Relaxed structures from a DFT study of CCCCC adsorbed on Mo(110)

They can include metastable forms and reference structures, such as a clean host or a free molecule. Learned potentials proposed many of the starting structures, and made any amorphous part.

A slab (C5Mo64), relaxed in rev-vdW-DF2 with the first 32 atoms held:
69
Lattice="10.9074 0 0 -3.6358 10.2836 0 0 0 22.5" pbc="T T F"
Mo 0 0 6
Mo 2.727 0 6
Mo 5.454 0 6
Mo 8.181 0 6
Mo -0.909 2.571 6
Mo 1.818 2.571 6
Mo 4.545 2.571 6
Mo 7.272 2.571 6
Mo -1.818 5.142 6
Mo 0.909 5.142 6
Mo 3.636 5.142 6
Mo 6.363 5.142 6
Mo -2.727 7.713 6
Mo 0 7.713 6
Mo 2.727 7.713 6
Mo 5.454 7.713 6
Mo 0.909 1.285 8.226
Mo 3.636 1.285 8.226
Mo 6.363 1.285 8.226
Mo 9.089 1.285 8.226
Mo 0 3.856 8.226
Mo 2.727 3.856 8.226
Mo 5.454 3.856 8.226
Mo 8.181 3.856 8.226
Mo -0.909 6.427 8.226
Mo 1.818 6.427 8.226
Mo 4.545 6.427 8.226
Mo 7.272 6.427 8.226
Mo -1.818 8.998 8.226
Mo 0.909 8.998 8.226
Mo 3.636 8.998 8.226
Mo 6.363 8.998 8.226
Mo -0.87 2.602 10.419
Mo 1.842 2.573 10.433
Mo -1.803 5.156 10.441
Mo 1.807 10.26 10.447
Mo 0 0.01 10.48
Mo 2.715 0.008 10.476
Mo 4.544 2.563 10.479
Mo 7.26 2.576 10.478
Mo 3.634 5.142 10.463
Mo 6.367 5.133 10.477
Mo 0.922 5.154 10.465
Mo -0.007 7.708 10.463
Mo 2.729 7.703 10.473
Mo 5.45 7.706 10.45
Mo 8.182 7.704 10.46
Mo 4.525 10.275 10.482
Mo 0.026 3.848 12.548
Mo 3.579 1.263 12.621
Mo 9.103 1.401 12.562
Mo 2.7 3.814 12.608
Mo -0.927 6.399 12.595
Mo 4.552 6.441 12.613
Mo 7.256 6.424 12.605
Mo 1.854 6.461 12.593
Mo -1.753 8.921 12.618
Mo 0.921 8.998 12.589
Mo 6.221 1.217 12.686
Mo 5.358 3.902 12.713
Mo 8.158 3.859 12.672
Mo 6.407 8.896 12.659
Mo 3.712 9.06 12.72
Mo 0.877 1.183 12.76
C 10.354 0.337 13.997
C 6.65 2.975 13.99
C 5.385 10.159 14.129
C 7.789 0.629 14.19
C 7.664 2.063 14.187

A slab (C5Mo64), relaxed in rev-vdW-DF2 with the first 32 atoms held:
69
Lattice="10.9074 0 0 -3.6358 10.2836 0 0 0 22.5" pbc="T T F"
Mo 0 0 6
Mo 2.727 0 6
Mo 5.454 0 6
Mo 8.181 0 6
Mo -0.909 2.571 6
Mo 1.818 2.571 6
Mo 4.545 2.571 6
Mo 7.272 2.571 6
Mo -1.818 5.142 6
Mo 0.909 5.142 6
Mo 3.636 5.142 6
Mo 6.363 5.142 6
Mo -2.727 7.713 6
Mo 0 7.713 6
Mo 2.727 7.713 6
Mo 5.454 7.713 6
Mo 0.909 1.285 8.226
Mo 3.636 1.285 8.226
Mo 6.363 1.285 8.226
Mo 9.089 1.285 8.226
Mo 0 3.856 8.226
Mo 2.727 3.856 8.226
Mo 5.454 3.856 8.226
Mo 8.181 3.856 8.226
Mo -0.909 6.427 8.226
Mo 1.818 6.427 8.226
Mo 4.545 6.427 8.226
Mo 7.272 6.427 8.226
Mo -1.818 8.998 8.226
Mo 0.909 8.998 8.226
Mo 3.636 8.998 8.226
Mo 6.363 8.998 8.226
Mo 1.811 2.567 10.449
Mo 0.899 5.107 10.431
Mo -1.808 5.176 10.431
Mo -2.72 7.716 10.449
Mo 0.003 0.001 10.456
Mo 8.185 0.011 10.472
Mo 4.533 2.575 10.451
Mo 7.278 2.58 10.467
Mo 9.983 2.58 10.482
Mo 3.63 5.14 10.471
Mo 6.368 5.143 10.471
Mo 0.015 7.704 10.482
Mo 2.72 7.704 10.467
Mo 5.466 7.708 10.451
Mo -0.912 10.282 10.456
Mo 1.813 10.273 10.472
Mo 0.873 1.277 12.604
Mo 3.596 1.342 12.609
Mo 6.232 1.361 12.639
Mo 0.01 3.859 12.585
Mo 2.73 3.867 12.62
Mo 5.382 3.908 12.643
Mo -0.919 6.425 12.584
Mo 4.617 6.375 12.642
Mo 7.269 6.417 12.62
Mo 3.766 8.922 12.64
Mo 6.402 8.941 12.609
Mo -1.782 9.006 12.605
Mo 9.136 1.203 12.681
Mo 8.166 3.85 12.671
Mo 1.832 6.434 12.672
Mo 0.861 9.081 12.681
C 7.751 2.401 14.055
C 2.247 7.883 14.055
C 6.816 0 14.311
C 7.532 1.147 14.473
C 2.466 9.136 14.474
